Relaxed crystal structures

Sc3Se4 (Cmmm), relaxed in r2SCAN+rVV10:
{"group": "Cmmm", "cell": {"a": 7.696, "b": 10.658, "c": 3.829}, "sites": [["Sc", "2a", 0, 0, 0], ["Sc", "4f", 0.25, 0.25, 0.5], ["Se", "4h", 0.2476, 0, 0.5], ["Se", "4i", 0, 0.2558, 0]]}

Zr3Se4 (Cmmm), relaxed in r2SCAN+rVV10:
{"group": "Cmmm", "cell": {"a": 7.726, "b": 10.61, "c": 3.779}, "sites": [["Zr", "2a", 0, 0, 0], ["Zr", "4f", 0.25, 0.25, 0.5], ["Se", "4h", 0.2578, 0, 0.5], ["Se", "4i", 0, 0.2636, 0]]}

Hf3Se4 (P63/mmc), relaxed in r2SCAN+rVV10:
{"group": "P6_3/mmc", "cell": {"a": 3.591, "c": 26.706}, "sites": [["Hf", "2b", 0, 0, 0.25], ["Hf", "4e", 0, 0, 0.116], ["Se", "4f", "1/3", "2/3", 0.1839], ["Se", "4f", "1/3", "2/3", 0.5559]]}

In3Se4 (P-3m1), relaxed in r2SCAN+rVV10:
{"group": "P-3m1", "cell": {"a": 4.157, "c": 13.518}, "sites": [["In", "1a", 0, 0, 0], ["In", "2d", "1/3", "2/3", 0.3033], ["Se", "2d", "1/3", "2/3", 0.1127], ["Se", "2d", "1/3", "2/3", 0.6131]]}

Al3Se4 (R-3m), relaxed in r2SCAN+rVV10:
{"group": "R-3m", "cell": {"a": 3.713, "c": 37.136}, "sites": [["Al", "3a", 0, 0, 0], ["Al", "6c", 0, 0, 0.4239], ["Se", "6c", 0, 0, 0.2933], ["Se", "6c", 0, 0, 0.1223]]}

Cu3Se4 (P-3m1), relaxed in r2SCAN+rVV10:
{"group": "P-3m1", "cell": {"a": 3.878, "c": 10.75}, "sites": [["Cu", "1a", 0, 0, 0], ["Cu", "2d", "1/3", "2/3", 0.588], ["Se", "2d", "1/3", "2/3", 0.1108], ["Se", "2d", "1/3", "2/3", 0.3489]]}

Cu3Se4 (Amm2), relaxed in r2SCAN+rVV10:
{"group": "Amm2", "cell": {"a": 10.239, "b": 3.808, "c": 7.257}, "sites": [["Cu", "2a", 0, 0, 0.3333], ["Cu", "4c", 0.2177, 0, 0.1416], ["Se", "2a", 0, 0, 0.0144], ["Se", "4c", 0.2993, 0, 0.8026], ["Se", "2b", 0.5, 0, 0.6372]]}

Cu3Se4 (Amm2), relaxed in r2SCAN:
{"group": "Amm2", "cell": {"a": 10.298, "b": 3.838, "c": 7.302}, "sites": [["Cu", "2a", 0, 0, 0.3333], ["Cu", "4c", 0.2168, 0, 0.1404], ["Se", "2a", 0, 0, 0.0139], ["Se", "4c", 0.3005, 0, 0.7963], ["Se", "2b", 0.5, 0, 0.6324]]}

Al3Se4 (P-3m1), relaxed in r2SCAN+rVV10:
{"group": "P-3m1", "cell": {"a": 3.706, "c": 13.007}, "sites": [["Al", "1a", 0, 0, 0], ["Al", "2d", "1/3", "2/3", 0.7399], ["Se", "2d", "1/3", "2/3", 0.1144], ["Se", "2c", 0, 0, 0.3505]]}
